Crystal record: TaV3P2 (I4mm)

This crystal was built from HfTi3P2 (I4mm; itself a constructed crystal) by replacing Ti by V, then replacing Hf by Ta.

We optimised the atoms and lattice with plane-wave r2SCAN in our DFT code, keeping the symmetry. We then ran RPA@r2SCAN (VASP) on the result. For comparison we relaxed it with the hybrid HSE06 (our DFT code) and PBEsol (our DFT code).

Computing times, on virtual CPUs of a shared AMD EPYC server
Method | k-points | One run
r2SCAN (our DFT code) | 10×10×10 | 55 s on 1 CPU
r2SCAN (VASP) | 10×10×10 | not given
PBEsol (our DFT code) | 10×10×10 | 44 s on 1 CPU
r2SCAN+SOC (VASP) | 10×10×10 | not given
LAK (VASP) | 10×10×10 | not given
MS-B86bl (VASP) | 10×10×10 | not given
HSE06 (our DFT code) | 8×8×8 | 51 s on 4 CPUs
HSE12s (our DFT code) | 8×8×8 | 59 s on 4 CPUs
RPA@r2SCAN (VASP) | n/a | not given
PBEsol+DMFT (w2dynamics) | 12×12×12 | not given
One run is the wall time to compute the 6-atom cell from scratch, at fixed geometry with those k-points, plus any analysis of its bands, orbitals and charges, which differs between methods. The RPA's time for a cell covers about twenty starts of its program, on the primitive cell and several k-meshes, which count as one run. DMFT's k-points and times are for primitive cells, which can have fewer atoms, and one run covers its bands and all the iterations of its loop.

The formation energy's elemental references include orthorhombic P. The RPA's numerical error is about 5 meV per atom in a crystal with a clear gap and 15 in one without, or at times three times that, so it doesn't resolve smaller differences. HSE06 tends to make a metal's bands too wide and its moments too large, so a GGA is often nearer to measurement. The density of states is a broadened average over interpolated bands, and can be 20% or more from the value at the Fermi level itself.

Property | r2SCAN | HSE06 | PBEsol | RPA@r2SCAN
Formation energy (eV/atom) | −0.805 | −0.908 | −0.800 | −0.757
Volume per atom (Å³) | 13.38 | 13.20 | 13.14 | n/a
Bulk modulus (GPa) | n/a | 236 | n/a | n/a
Density of states at E_F (states/eV per atom) | 0.68 | 0.43 | 0.81 | n/a
Highest phonon at Γ (cm⁻¹) | 437 | 459 | 436 | n/a

It has no band gap in r2SCAN, and the states at the Fermi level are mainly V d. It has none in HSE06 or HSE12s either. Dynamical mean-field theory (PBEsol+DMFT in w2dynamics; U = 4.9 eV and J = 0.64 eV on V d; a static U of 2 eV on P p) describes the paramagnet at 600 K. Such results depend on U and J, and some true Mott insulators stay metals. The paramagnet is a Fermi liquid. It has a mass enhancement of 1.3 and no large unscreened d moment.

At 0 K, r2SCAN finds no imaginary vibration at the zone centre, though PBEsol finds almost no stiffness against one strain.

{"space_group": "I4mm (No. 107)", "abc_angstrom": [3.511, 3.511, 13.027], "angles": [90, 90, 90], "sites": [["P", "2a", 0, 0, 0.452], ["P", "2a", 0, 0, 0.1842], ["V", "2a", 0, 0, 0.6437], ["V", "4b", 0, 0.5, 0.3165], ["Ta", "2a", 0, 0, 0.9949]]}